Relaxed structures: amorphous SiO2/HfO2 with an oxide layer of 50% Ba and 50% Gd

Each slab has the added oxide between SiO2 below and HfO2 above. Learned potentials melted, quenched and relaxed it. DFT then relaxed only its middle, for up to 12 steps.

A slab (Ba4Gd4Hf24O106Si24), relaxed in r2SCAN:
162
Lattice="10.5 0 0 0 10.5 0 0 0 30" pbc="T T F"
O 1.267 0.123 5.457
O 2.345 2.781 5.629
O 0.49 7.967 5.561
O 6.557 0.323 5.651
O 9.202 10.196 5.698
O 3.813 0.568 5.769
O 9.549 5.747 5.949
Si 0.176 9.542 6.029
Si 2.338 1.19 6.086
O 1.743 5.409 6.114
O 5.148 8.707 6.058
O 7.135 4.186 6.275
O 4.388 4.452 6.342
Si 0.481 6.482 6.347
Si 5.132 10.328 6.314
O 7.004 6.656 6.37
Si 2.765 4.144 6.484
Si 7.849 10.387 6.582
Si 8.097 5.47 6.65
Si 6.256 7.944 6.989
Si 5.749 4.013 7.165
O 7.51 8.94 7.253
O 0.181 9.492 7.643
O 1.971 1.234 7.67
O 5.652 2.505 7.719
O 7.8 0.941 7.843
O 5.297 0.058 7.94
O 0.517 6.892 7.921
O 2.685 3.723 8.054
O 8.501 5.274 8.226
O 5.387 7.601 8.32
Si 6.307 1.23 8.491
O 5.978 4.854 8.556
Si 0.326 8.301 8.711
Si 2.272 2.344 8.799
Si 7.405 5.183 9.424
O 0.893 2.482 9.582
O 9.481 8.336 9.624
O 1.601 8.623 9.643
O 3.41 1.815 9.841
Si 5.491 7.286 9.892
O 6.475 1.41 10.068
O 6.905 6.519 10.179
O 4.226 6.418 10.411
O 8.273 4.422 10.611
Ba 9.459 1.815 10.691
O 5.668 8.644 10.778
Si 9.514 7.996 11.219
Si 1.732 8.921 11.238
O 9.897 6.443 11.341
Si 3.091 1.338 11.363
O 2.446 10.341 11.451
Si 6.141 1.442 11.719
O 2.461 4.938 11.825
Si 3.326 6.294 11.768
O 0.193 8.974 11.826
Si 9.248 5.042 11.897
O 2.426 7.625 11.867
O 8.141 8.399 11.922
O 4.557 1.329 12.039
O 10.493 3.95 11.984
Si 6.631 8.959 12.05
O 6.829 0.043 12.224
O 2.083 2.317 12.165
O 6.885 2.648 12.377
Si 1.538 3.81 12.603
O 4.346 6.316 13.044
O 8.545 5.273 13.275
O 6.027 8.306 13.388
Si 4.663 7.617 14.051
O 1.565 3.878 14.188
Ba 6.387 4.432 14.162
O 3.479 8.64 14.232
O 5.174 6.956 15.429
Ba 7.297 9.22 15.793
O 4.627 3.573 15.886
Gd 1.674 2.529 16.05
O 10.002 2.446 16.183
O 5.184 10.483 16.172
Gd 3.387 9.312 16.367
Ba 10.181 5.769 16.63
Gd 3.87 5.551 16.681
O 2.373 0.64 16.986
O 7.766 0.982 17.02
Gd 5.391 1.919 17.033
O 7.746 3.65 17.047
Si 8.706 2.323 17.103
O 2.487 7.321 17.079
O 8.23 7.384 17.077
O 2.101 4.251 17.167
O 3.806 2.295 18.721
O 9.046 2.257 18.737
O 3.724 9.261 18.708
O 3.74 5.67 18.844
O 6.479 9.254 18.844
O 1.246 2.266 18.95
O 8.986 5.624 18.878
O 6.442 5.719 18.891
O 8.968 9.333 18.88
O 6.464 2.228 19.038
O 1.167 5.775 19.033
Hf 7.822 7.489 18.995
O 1.232 9.252 18.966
Hf 2.452 0.497 19.116
Hf 2.43 7.517 19.145
Hf 2.428 3.999 19.235
Hf 7.686 4.076 19.23
Hf 7.752 0.406 19.259
Hf 5.106 5.776 20.429
Hf 5.099 9.213 20.357
Hf 10.332 9.247 20.423
O 3.946 0.496 20.539
Hf 10.363 2.247 20.455
Hf 5.026 2.256 20.473
Hf 10.291 5.743 20.483
O 3.931 7.506 20.547
O 9.206 7.49 20.539
O 9.188 0.565 20.668
O 9.158 3.921 20.662
O 3.923 3.979 20.66
O 6.44 7.494 20.832
O 6.465 0.429 20.875
O 1.215 0.515 20.854
O 1.188 3.979 20.894
O 6.444 4.027 20.881
O 1.191 7.517 20.892
O 0.053 2.242 22.54
O 5.3 2.248 22.545
O 0.045 5.746 22.544
O 5.297 5.742 22.53
O 0.046 9.236 22.546
O 5.3 9.238 22.538
O 2.578 2.24 22.739
O 7.826 2.244 22.733
O 2.571 5.742 22.732
O 7.824 5.744 22.742
O 2.575 9.24 22.733
O 7.825 9.245 22.746
Hf 1.462 0.49 23.025
Hf 6.713 0.494 23.029
Hf 1.461 3.991 23.023
Hf 6.71 3.995 23.024
Hf 1.456 7.491 23.027
Hf 6.712 7.493 23.024
Hf 4.046 2.241 24.128
Hf 9.297 2.244 24.122
Hf 4.047 5.741 24.115
Hf 9.295 5.743 24.131
Hf 4.046 9.239 24.121
Hf 9.298 9.243 24.133
O 0.09 0.493 24.495
O 5.339 0.491 24.496
O 0.09 3.995 24.495
O 2.899 3.993 24.549
O 5.34 3.998 24.496
O 0.089 7.494 24.505
O 2.899 7.491 24.548
O 5.339 7.488 24.491
O 2.899 0.489 24.552
O 8.15 0.5 24.557
O 8.148 3.992 24.552
O 8.147 7.494 24.558

A slab (Ba4Gd4Hf24O106Si24), relaxed in r2SCAN:
162
Lattice="10.5 0 0 0 10.5 0 0 0 30" pbc="T T F"
O 7.506 3.908 5.425
O 5.923 6.235 5.615
O 10.264 2.8 5.703
Si 8.931 3.667 6.212
Si 6.281 4.722 6.187
O 3.517 6.931 6.244
O 1.143 0.468 6.333
O 2.437 2.69 6.339
O 4.933 3.802 6.259
O 5.306 8.948 6.257
O 9.44 5.187 6.521
Si 5.055 7.336 6.481
O 4.754 1.205 6.551
Si 0.943 2.064 6.618
O 1.452 8.335 6.739
Si 3.985 2.627 6.888
O 1.377 5.684 7.064
Si 2.263 7.018 7.247
Si 4.836 10.209 7.216
Si 1.723 9.815 7.318
O 8.547 2.899 7.594
O 3.308 9.922 7.643
O 6.855 5.044 7.676
Si 10.419 5.594 7.743
O 5.298 7.05 8.068
O 0.447 2.175 8.188
O 3.798 2.827 8.492
O 10.167 6.987 8.519
O 5.816 10.239 8.521
Si 6.586 6.3 8.66
O 7.691 7.498 8.725
O 1.031 9.946 8.74
Si 9.658 3 8.773
O 2.628 7.058 8.828
O 10.247 4.505 8.925
Si 9.074 7.36 9.629
O 7.963 0.359 9.672
Si 6.335 0.553 9.813
O 5.9 2.116 9.809
Si 4.354 2.711 10.018
O 6.231 5.863 10.158
O 9.658 8.725 10.239
Si 0.566 9.553 10.214
O 9.235 2.488 10.271
Si 2.405 7.233 10.384
Si 8.976 0.936 10.77
O 4.367 4.201 10.78
O 1.306 6.164 10.812
O 3.483 1.747 10.902
O 9.142 6.269 10.867
O 1.82 8.709 10.857
O 10.499 0.378 10.988
O 3.835 6.901 11.045
Si 4.978 5.668 11.196
O 5.981 10.452 11.299
Si 0.031 5.885 11.76
O 8.227 0.905 12.246
O 0.262 4.358 12.259
O 5.441 5.941 12.67
Si 6.656 0.344 12.76
O 7.54 3.762 13.027
Ba 3.086 2.612 13.092
O 0.006 6.787 13.091
Gd 9.512 2.861 13.175
O 5.996 1.709 13.422
Ba 4.14 8.366 13.532
Ba 7.706 6.39 13.591
O 6.542 9.59 13.727
O 3.354 0.353 14.149
Si 6.683 3.027 14.159
O 3.161 5.256 14.365
O 0.23 1.575 14.453
Gd 0.986 5.546 14.708
O 5.532 4.009 14.778
O 9.582 4.395 14.81
Si 4.506 5.277 15.279
O 7.623 2.564 15.418
O 5.214 6.722 15.392
Si 3.484 0.477 15.729
O 8.012 7.566 15.742
Si 0.367 0.728 15.82
O 0.111 9.645 15.78
O 1.149 3.752 16.247
O 4.183 1.875 16.309
O 4.11 9.63 16.337
O 1.952 0.899 16.379
O 0.509 6.752 16.418
Hf 9.478 3.476 16.545
Gd 6.218 8.742 16.631
Hf 9.523 8.205 16.664
O 4.155 4.593 16.756
O 9.877 1.449 16.943
O 7.927 4.568 17.208
Hf 2.642 2.974 17.253
Gd 6.065 3.201 17.265
O 8.27 9.562 17.445
O 2.781 6.983 17.879
O 10.197 4.388 18.314
Hf 1.067 6.045 18.274
O 6.103 7.281 18.294
O 9.429 7.038 18.409
O 7.246 1.79 18.558
O 2.574 4.56 18.645
O 5.817 9.937 18.617
O 5.931 4.814 18.744
Hf 7.578 5.883 18.749
Hf 8.816 0.443 18.824
O 2.099 2.074 18.898
Hf 4.27 5.994 18.86
Ba 2.651 9.421 18.957
O 4.598 2.462 19.367
O 10.27 9.628 19.548
O 9.844 1.888 19.602
Hf 5.897 1.105 19.925
O 0.947 7.081 19.943
Hf 9.78 3.672 20.134
O 4.316 7.593 20.062
Hf 5.982 8.571 20.102
O 7.75 7.571 20.231
Hf 2.864 3.336 20.282
Hf 9.715 7.913 20.314
O 8.175 4.883 20.417
O 7.657 10.407 20.499
O 4.111 4.893 20.586
O 1.025 4.33 20.669
O 4.574 10.256 20.655
O 2.64 1.29 22.183
O 6.141 1.294 22.183
O 9.642 1.288 22.184
O 2.639 6.537 22.167
O 6.137 6.541 22.166
O 9.643 6.537 22.17
O 2.64 4.008 22.367
O 6.142 4.012 22.37
O 9.644 4.008 22.365
O 2.64 9.262 22.374
O 6.142 9.266 22.377
O 9.64 9.262 22.374
Hf 0.893 5.124 22.649
Hf 4.39 5.123 22.648
Hf 7.894 5.124 22.646
Hf 0.891 10.376 22.666
Hf 4.391 10.376 22.665
Hf 7.892 10.378 22.667
Hf 2.641 2.539 23.765
Hf 6.142 2.542 23.765
Hf 9.643 2.542 23.764
Hf 2.639 7.783 23.756
Hf 6.14 7.784 23.756
Hf 9.64 7.785 23.757
O 0.894 1.242 24.142
O 4.392 1.242 24.14
O 7.892 1.244 24.142
O 0.894 6.488 24.125
O 4.389 6.487 24.124
O 7.889 6.489 24.12
O 0.891 3.686 24.183
O 4.39 3.685 24.181
O 7.894 3.687 24.18
O 0.889 8.93 24.187
O 4.389 8.928 24.185
O 7.891 8.93 24.189

A slab (Ba4Gd4Hf24O106Si24), relaxed in r2SCAN:
162
Lattice="10.5 0 0 0 10.5 0 0 0 30" pbc="T T F"
O 0.204 5.249 5.47
O 2.096 7.242 5.604
O 9.776 2.42 5.725
O 10 7.893 5.826
O 7.37 8.236 5.809
O 7.091 1.838 5.871
O 4.869 7.239 5.94
O 8.949 10.359 5.934
Si 0.604 6.722 6.091
Si 10.411 3.842 6.307
Si 8.625 1.405 6.357
Si 3.409 7.758 6.448
Si 8.78 8.806 6.407
O 4.255 3.054 6.476
O 3.461 9.398 6.473
Si 6.324 7.329 6.661
Si 5.748 2.313 6.758
O 1.421 3.504 6.89
O 7.015 5.874 6.851
O 9.135 4.276 7.22
O 5.224 0.851 7.279
Si 2.862 2.906 7.397
Si 3.783 0.12 7.504
O 2.651 1.291 7.466
O 6.499 3.457 7.63
Si 7.624 4.631 7.674
O 0.657 6.54 7.708
O 3.221 7.095 7.926
O 8.755 1.414 8
O 6.136 8.044 8.125
O 8.639 8.682 8.056
Si 1.826 6.92 8.75
O 3.176 3.6 8.855
Si 7.291 8.768 9.015
O 3.758 9.966 8.965
O 7.843 4.937 9.238
O 7.026 10.352 9.263
Si 8.165 1.03 9.442
O 1.6 8.398 9.424
O 0.808 3.175 9.783
O 1.898 5.724 9.813
Si 2.077 4.112 9.963
O 7.391 2.365 10.056
Si 2.671 9.419 10.131
O 9.302 0.551 10.414
O 7.628 8.09 10.398
Si 7.806 3.912 10.512
O 2.19 0.282 10.826
Gd 0.482 1.562 11.145
O 9.234 3.828 11.303
Ba 5.199 0.993 11.426
O 3.329 8.552 11.357
O 2.635 3.914 11.504
O 6.723 4.32 11.656
Si 7.651 8.542 11.957
O 6.625 9.723 12.298
O 9.128 9.021 12.514
O 2.832 6.329 12.691
O 7.407 7.125 12.671
Si 9.842 3.868 12.839
Si 2.274 4.821 12.85
Si 2.696 7.948 12.777
O 0.607 4.876 12.948
O 1.087 8.249 12.885
O 10.324 2.372 13.193
Si 6.877 3.878 13.241
O 6.548 2.339 13.379
O 8.491 4.369 13.69
Si 10.229 8.656 13.676
O 3.451 8.597 14.024
O 2.97 4.108 14.093
O 6.167 4.948 14.255
Ba 7.679 0.221 14.541
Hf 7.687 6.464 14.453
O 9.542 7.482 14.644
O 10.37 9.938 14.628
O 6.471 7.738 15.313
Ba 0.956 1.385 15.637
Gd 4.326 4.536 15.734
O 5.414 0.255 16.035
Gd 4.173 8.791 16.035
O 8.213 6.057 16.422
O 5.829 2.999 16.465
O 10.137 3.805 16.591
O 0.885 6.274 16.556
O 4.682 6.552 16.714
O 2.285 3.98 16.782
Si 5.133 1.58 16.917
O 8.13 1.273 16.958
O 3.54 1.897 17.034
Hf 9.833 7.51 16.967
Si 0.866 4.753 17.064
O 8.181 8.752 17.105
O 2.445 9.687 17.085
Hf 6.586 7.109 17.247
Gd 8.015 3.545 17.302
O 5.702 8.788 18.098
Hf 7.451 10.361 18.198
O 6.563 5.333 18.339
O 5.743 1.247 18.445
O 0.768 1.344 18.523
Hf 2.346 2.657 18.493
O 0.134 8.736 18.503
O 9.562 6.495 18.637
O 1.032 4.565 18.725
Hf 1.939 9.769 18.936
O 8.545 3.86 19.489
O 8.439 0.787 19.624
O 3.07 0.914 19.573
O 3.71 3.385 19.641
O 3.388 8.518 19.631
O 7.659 8.726 19.729
Hf 5.346 8.579 20.091
Hf 10.128 1.391 20.225
Hf 4.794 1.703 20.247
Hf 6.964 5.021 20.22
Hf 10.068 5.024 20.171
Ba 3.114 5.847 20.188
Hf 9.466 8.036 20.157
O 8.44 6.292 20.735
O 5.72 6.675 20.687
O 0.518 10.161 20.698
O 0.489 3.205 20.767
O 6.065 3.257 20.779
O 0.615 6.707 20.777
O 5.687 10.388 20.757
O 4.55 1.472 22.381
O 9.801 1.473 22.38
O 4.55 4.972 22.382
O 9.8 4.971 22.377
O 4.55 8.471 22.378
O 9.799 8.477 22.379
O 1.829 1.476 22.574
O 7.079 1.469 22.579
O 1.829 4.975 22.576
O 7.077 4.968 22.576
O 1.828 8.477 22.571
O 7.078 8.473 22.577
Hf 0.715 3.225 22.862
Hf 5.963 3.219 22.865
Hf 0.714 6.726 22.859
Hf 5.964 6.72 22.864
Hf 0.711 10.226 22.86
Hf 5.963 10.221 22.865
Hf 3.298 1.473 23.965
Hf 8.551 1.471 23.967
Hf 3.3 4.974 23.967
Hf 8.551 4.97 23.963
Hf 3.298 8.474 23.962
Hf 8.55 8.473 23.965
O 4.595 3.221 24.339
O 9.846 3.224 24.335
O 4.596 6.725 24.338
O 9.847 6.725 24.332
O 4.589 10.221 24.333
O 9.842 10.226 24.335
O 2.153 3.225 24.391
O 7.404 3.222 24.392
O 2.154 6.726 24.386
O 7.406 6.72 24.387
O 2.147 10.225 24.39
O 7.399 10.222 24.398

A slab (Ba4Gd4Hf24O106Si24), relaxed in r2SCAN:
162
Lattice="10.5 0 0 0 10.5 0 0 0 30" pbc="T T F"
O 7.592 0.254 5.508
O 5.003 0.852 5.499
O 8.409 8.034 5.514
O 10.147 10.115 5.734
O 2.281 0.068 5.785
O 4.732 4.597 5.949
O 7.334 5.437 5.886
Si 8.635 9.6 6.036
O 6.743 2.852 6.054
Si 6.46 1.243 6.169
O 2.041 4.934 6.222
Si 3.574 0.929 6.297
O 3.147 2.494 6.252
O 9.927 5.965 6.319
Si 8.407 6.592 6.344
Si 6.264 4.363 6.504
Si 3.355 4.049 6.637
Si 0.918 10.482 6.683
Si 0.693 5.272 7.09
O 0.814 1.424 7.405
O 8.428 9.501 7.645
O 3.861 0.274 7.773
O 6.341 0.931 7.761
O 0.218 3.897 7.755
O 7.872 6.981 7.836
O 0.94 9.397 7.887
O 5.873 8.886 7.952
O 6.105 4.55 8.136
O 3.555 4.084 8.263
O 1.153 6.205 8.317
Si 7.405 8.448 8.341
Si 5.293 10.36 8.414
Si 0.314 2.493 8.496
O 9.287 2.164 8.889
Si 4.897 4.13 9.176
Si 0.306 9.311 9.382
O 1.461 2.265 9.671
O 9.483 10.182 9.708
O 10.373 7.819 9.792
O 5.074 0.29 9.91
Si 0.817 6.487 9.874
O 7.178 8.538 9.942
O 5.528 2.905 10.042
Si 9.181 1.164 10.217
O 1.485 10.018 10.245
O 4.721 5.305 10.333
O 2.157 7.007 10.62
Si 1.515 1.042 10.768
O 7.709 1.38 10.805
O 0.199 5.273 10.763
Si 6.478 2.349 11.251
Si 4.506 0.313 11.406
O 10.44 1.315 11.354
Si 6.486 8.601 11.427
O 2.974 0.967 11.569
Si 5.049 5.928 11.798
O 6.316 6.971 11.797
O 4.976 9.294 11.776
O 7.24 3.498 12.112
O 5.434 1.446 12.164
Si 2.332 7.091 12.233
O 7.555 9.252 12.373
Si 0.199 5.116 12.456
O 3.913 6.863 12.475
O 1.79 8.497 12.795
O 5.231 4.747 12.931
O 1.691 5.758 12.913
O 9.698 6.215 13.039
O 0.112 3.674 13.126
Si 6.697 4.166 13.54
Gd 8.231 7.699 13.722
O 9.896 9.236 13.917
Ba 9.627 1.442 13.993
Si 0.99 9.111 14.118
O 7.373 5.376 14.312
O 1.549 0.112 14.538
O 6.49 2.876 14.514
Ba 3.85 2.457 14.818
O 6.638 8.32 15.062
Ba 4.843 6.643 15.271
O 1.415 8.133 15.341
Ba 0.022 5.938 15.716
O 4.744 4.31 16.538
Gd 7.333 9.527 16.637
Gd 2.278 9.753 16.65
O 3.833 0.874 16.687
O 8.408 1.082 16.68
Gd 7.177 3.265 16.651
O 9.024 8.011 16.778
O 3.845 8.256 16.821
O 9.137 4.195 16.88
O 5.641 2.567 18.293
O 5.71 9.743 18.312
O 0.176 6.119 18.38
O 5.506 6.329 18.369
Hf 4.318 4.535 18.474
O 2.97 6.152 18.503
O 0.493 10.352 18.547
Hf 9.272 1.026 18.562
Hf 4.263 1.07 18.637
O 3.068 2.83 18.571
O 8.109 2.784 18.684
O 8.15 6.098 18.681
Hf 9.334 7.733 18.717
Hf 4.249 7.915 18.724
O 8.336 9.653 18.704
O 3.131 9.759 18.764
O 0.128 2.518 18.911
Hf 9.452 4.415 18.9
Hf 1.573 6.231 19.977
O 0.439 8.031 19.981
Hf 6.732 2.693 20.116
Hf 1.729 2.924 20.077
O 5.64 4.437 20.06
Hf 6.736 6.224 20.079
Hf 1.657 9.657 20.076
Hf 6.802 9.71 20.081
O 5.599 0.942 20.279
O 0.451 4.557 20.308
O 5.648 8.019 20.27
O 2.631 1.046 20.48
O 8.238 0.983 20.468
O 2.941 4.542 20.516
O 2.901 7.943 20.475
O 8.145 7.923 20.516
O 8.137 4.45 20.58
O 1.725 2.74 22.162
O 6.973 2.743 22.173
O 1.722 6.244 22.166
O 6.969 6.246 22.179
O 1.72 9.735 22.162
O 6.968 9.739 22.175
O 4.253 2.739 22.363
O 9.501 2.741 22.367
O 4.252 6.239 22.36
O 9.498 6.241 22.367
O 4.249 9.737 22.368
O 9.496 9.736 22.371
Hf 3.14 0.988 22.645
Hf 3.138 4.488 22.645
Hf 3.135 7.987 22.648
Hf 8.388 0.988 22.657
Hf 8.386 4.489 22.66
Hf 8.382 7.989 22.661
Hf 0.478 2.737 23.75
Hf 5.723 2.737 23.757
Hf 0.473 6.237 23.753
Hf 5.718 6.238 23.76
Hf 0.476 9.735 23.752
Hf 5.722 9.737 23.76
O 1.771 0.985 24.116
O 7.018 0.99 24.128
O 1.771 4.484 24.119
O 7.018 4.486 24.134
O 1.771 7.99 24.126
O 7.018 7.993 24.14
O 4.576 0.989 24.179
O 9.831 0.989 24.179
O 4.575 4.491 24.176
O 9.83 4.491 24.181
O 4.574 7.985 24.179
O 9.829 7.986 24.183

A slab (Ba4Gd4Hf24O106Si24), relaxed in r2SCAN:
162
Lattice="10.5 0 0 0 10.5 0 0 0 30" pbc="T T F"
O 1.678 7.81 5.375
O 2.26 10.498 5.608
O 1.025 2.388 5.818
O 9.948 6.637 5.84
O 1.518 5.007 5.873
O 4.038 8.484 6.027
O 7.526 5.428 6.146
Si 2.509 8.99 6.133
Si 1.042 6.544 6.157
Si 2.102 1.363 6.483
O 3.497 2.172 6.473
O 5.747 3.474 6.548
O 5.216 6.1 6.508
O 5.687 0.768 6.633
Si 0.705 3.779 6.593
O 9.637 4.157 6.566
Si 9.001 5.64 6.695
Si 6.244 4.941 6.994
Si 4.938 7.596 7.036
Si 4.978 2.168 7.088
O 6.199 8.6 7.308
O 2.074 9.091 7.686
O 1.365 6.654 7.756
Si 6.011 10.142 7.774
O 1.629 1.094 8.032
O 0.963 3.523 8.195
O 8.922 6.267 8.187
O 7.383 0.137 8.442
O 4.189 7.248 8.404
O 9.574 1.588 8.491
O 6.573 4.87 8.601
O 4.911 2.234 8.731
Si 1.471 7.997 8.681
Si 0.591 2.062 8.835
O 4.709 10.22 8.8
O 10.448 8.305 9.108
Si 8.236 1.189 9.31
O 7.42 2.562 9.414
Si 9.311 7.163 9.48
Si 4.632 1 9.8
Si 6.679 3.908 9.92
Si 3.84 7.237 9.953
O 7.895 7.774 10.043
O 2.419 8.075 10.011
O 0.871 2.033 10.437
O 3.427 5.8 10.403
O 3.203 0.871 10.519
O 10.059 6.341 10.678
O 5.179 7.807 10.731
O 8.403 0.621 10.834
O 5.386 3.723 10.829
O 7.825 4.605 10.873
O 5.742 0.885 11.001
Si 6.736 7.846 11.19
Si 1.974 1.352 11.451
Si 7.075 0.34 11.751
Gd 3.591 4.372 11.854
O 6.921 9.252 11.975
Si 0.02 6.175 12.226
O 7.015 6.681 12.287
O 1.228 0.323 12.441
Si 7.699 5.206 12.352
O 2.595 2.45 12.466
O 1.308 5.242 12.522
O 9.232 5.326 12.931
O 0.203 7.557 13.037
O 7.335 1.018 13.217
O 6.811 4.25 13.331
O 4.367 5.4 13.647
Ba 0.28 3.157 13.654
Gd 0.054 9.562 13.791
Si 5.646 4.791 14.383
Ba 3.555 0.763 14.565
O 8.444 9.538 14.576
Si 7.317 0.203 14.67
Ba 2.261 6.604 14.802
O 5.827 10.217 14.999
O 1.744 9.242 15.172
O 2.206 3.86 15.339
O 6.51 5.783 15.302
O 5.243 3.572 15.433
O 9.31 3.223 15.734
O 0.012 0.743 15.845
O 7.83 1.13 15.97
Ba 6.855 8.037 16.247
Si 9.347 1.736 16.362
Gd 7.5 4.278 16.581
Hf 3.517 3.737 16.661
O 0.889 7.114 17.035
O 3.663 1.729 17.116
O 4.028 5.677 17.081
O 8.272 6.177 17.231
Gd 0.949 9.398 17.169
O 9.211 1.884 17.991
O 2.325 4.201 18.397
O 2.891 9.741 18.376
O 9.244 9.655 18.36
O 6.174 1.902 18.529
Hf 0.854 5.837 18.513
O 6.115 9.889 18.485
Hf 4.449 0.713 18.644
O 9.633 4.543 18.646
O 6.323 4.594 18.603
O 6.151 7.129 18.698
Hf 7.798 0.68 18.825
Hf 4.451 6.04 18.994
Hf 8.046 6.046 19.159
O 2.446 6.888 19.266
O 10.004 6.993 19.449
O 4.146 2.198 19.975
O 0.862 2.135 20.098
Hf 9.703 3.242 20.131
Hf 6.144 3.276 20.088
Hf 6.116 8.618 20.129
Hf 2.776 8.702 20.131
Hf 9.521 8.768 20.144
O 7.957 2.164 20.248
Hf 2.421 3.295 20.194
O 4.455 7.533 20.441
O 4.406 4.682 20.518
O 7.835 7.583 20.468
O 0.9 9.481 20.491
O 4.389 10.047 20.539
O 0.893 4.713 20.61
O 7.84 10.074 20.569
O 7.862 4.651 20.657
O 2.622 3.563 22.248
O 6.125 3.563 22.249
O 2.624 8.813 22.237
O 6.121 8.816 22.238
O 9.624 8.819 22.236
O 9.625 3.565 22.251
O 2.623 0.839 22.432
O 6.123 0.84 22.435
O 9.623 0.844 22.433
O 2.624 6.087 22.443
O 6.125 6.088 22.441
O 9.624 6.09 22.431
Hf 0.873 4.973 22.732
Hf 4.374 4.973 22.733
Hf 7.874 4.972 22.733
Hf 0.873 10.225 22.719
Hf 4.372 10.223 22.717
Hf 7.874 10.226 22.718
Hf 2.624 2.305 23.827
Hf 6.124 2.305 23.829
Hf 9.624 2.306 23.831
Hf 2.624 7.562 23.824
Hf 6.125 7.562 23.824
Hf 9.624 7.56 23.818
O 0.873 1.156 24.25
O 4.372 1.157 24.248
O 0.875 3.599 24.204
O 4.372 3.599 24.202
O 7.873 3.598 24.206
O 0.873 8.851 24.19
O 4.372 8.852 24.191
O 7.87 8.851 24.187
O 7.873 1.156 24.252
O 0.869 6.411 24.253
O 4.374 6.412 24.256
O 7.878 6.413 24.253

A slab (Ba4Gd4Hf24O106Si24), relaxed in r2SCAN:
162
Lattice="10.5 0 0 0 10.5 0 0 0 30" pbc="T T F"
O 0.426 2.668 5.406
O 3.056 2.138 5.529
O 5.72 2.302 5.471
O 8.345 2.953 5.559
O 6.562 4.777 6.037
Si 6.883 3.196 6.167
Si 4.426 1.811 6.319
Si 9.728 3.36 6.267
Si 1.737 2.535 6.362
O 10.031 4.957 6.392
O 4.343 6.039 6.361
O 3.531 8.483 6.44
O 1.696 6.511 6.54
O 4.562 0.267 6.696
Si 3.181 6.99 6.941
O 1.871 3.975 7.131
Si 5.746 5.693 7.086
Si 0.891 5.282 7.232
O 1.403 1.349 7.438
O 6.633 6.939 7.574
Si 4.098 9.515 7.562
O 4.299 2.592 7.742
O 6.863 2.815 7.761
O 9.836 2.84 7.821
O 9.449 0.381 8.296
Si 0.095 1.511 8.394
O 5.412 4.876 8.447
O 0.482 8.564 8.399
O 5.341 8.984 8.451
Si 5.512 3.273 8.561
O 3.284 7.019 8.576
O 7.892 8.933 8.623
O 2.936 9.624 8.714
O 0.522 5.616 8.77
Si 6.588 8.017 8.778
Si 9.516 9.319 8.845
Si 2.034 8.302 9.099
O 0.52 1.688 9.93
O 5.513 2.718 10.067
Si 0.202 4.954 10.24
O 6.514 7.545 10.325
O 9.796 9.38 10.402
O 3.077 1.9 10.528
O 9.343 4.18 10.503
O 1.53 4.04 10.593
O 1.88 8.02 10.658
Si 1.603 2.44 10.908
Si 4.522 2.018 11.222
Ba 7.986 2.018 11.15
O 0.107 6.21 11.297
O 5.278 0.65 11.624
Si 6.817 8.025 11.913
Ba 4.314 5.98 12
Si 1.133 7.334 11.987
Si 9.538 9.422 11.985
O 7.939 9.182 12.067
O 9.732 0.445 12.404
O 1.26 2.101 12.423
O 5.417 8.67 12.436
O 4.443 3.009 12.471
O 6.83 3.934 12.498
Gd 8.78 5.089 12.723
O 7.193 6.724 12.702
O 0.057 8.379 12.654
O 2.193 6.677 12.917
Si 4.875 10.16 12.953
O 3.325 10.159 13.238
Si 10.454 1.639 13.307
O 9.36 2.801 13.273
Si 5.642 3.567 13.539
O 5.751 0.126 14.239
O 4.878 4.823 14.19
O 9.735 5.447 14.464
O 0.415 0.924 14.644
O 6.238 2.491 14.575
O 3.889 2.056 15.396
Gd 2.7 10.496 15.421
Si 5.363 1.268 15.533
O 9.003 8.742 15.62
O 1.247 8.858 15.786
Gd 10.389 6.917 15.911
Ba 6.626 7.932 15.986
Ba 8.336 3.318 16.072
Gd 3.504 4.342 16.107
Hf 10.258 10.134 16.167
O 4.686 10.361 16.445
O 1.855 5.809 16.569
O 8.314 6.138 16.828
O 8.886 0.927 16.921
O 6.215 1.594 16.908
O 1.376 0.823 17.04
O 5.001 5.73 16.953
O 2.629 3.774 18.056
O 10.381 6.842 18.314
Hf 5.321 0.445 18.377
O 7.335 4.008 18.36
O 10.293 4.366 18.448
Si 4.846 6.378 18.416
O 4.289 7.918 18.37
O 6.942 9.434 18.352
O 10.306 9.578 18.356
Hf 1.59 5.612 18.517
Hf 8.552 0.29 18.734
Hf 8.563 5.611 18.666
O 3.336 10.366 18.861
Hf 1.398 0.582 18.956
O 6.348 6.59 19.114
O 4.799 2.214 19.244
O 3.676 5.631 19.26
O 7.04 1.252 19.541
O 9.991 1.475 19.473
O 1.791 7.332 19.751
Hf 3.435 3.542 19.89
Hf 10.417 8.179 19.891
O 1.858 2.152 20.033
Hf 6.714 3.161 19.988
Hf 3.321 8.674 19.961
Hf 0.019 3.26 20.1
O 8.653 7.095 20.1
Hf 6.976 8.303 20.067
O 8.637 4.154 20.536
O 1.571 4.583 20.498
O 5.226 9.403 20.49
O 8.648 9.553 20.465
O 1.482 9.662 20.495
O 5.222 4.308 20.623
O 3.395 8.396 22.148
O 6.899 8.391 22.15
O 10.393 8.395 22.147
O 3.396 3.144 22.155
O 6.904 3.142 22.158
O 10.394 3.144 22.158
O 3.398 0.422 22.344
O 6.897 0.419 22.339
O 10.393 0.422 22.342
O 10.392 5.669 22.35
O 3.393 5.668 22.351
O 6.896 5.668 22.35
Hf 1.641 4.555 22.641
Hf 5.144 4.556 22.642
Hf 8.644 4.551 22.645
Hf 1.644 9.808 22.628
Hf 5.146 9.805 22.631
Hf 8.645 9.802 22.628
Hf 3.397 1.891 23.737
Hf 6.897 1.884 23.737
Hf 10.394 1.887 23.737
Hf 3.392 7.144 23.734
Hf 6.895 7.141 23.736
Hf 10.393 7.143 23.734
O 1.646 3.182 24.112
O 5.144 3.183 24.111
O 8.645 3.179 24.12
O 1.641 8.435 24.1
O 5.141 8.437 24.106
O 8.645 8.434 24.106
O 1.645 0.741 24.157
O 5.149 0.74 24.16
O 8.643 0.736 24.158
O 1.641 5.994 24.165
O 5.144 5.996 24.164
O 8.642 5.992 24.167
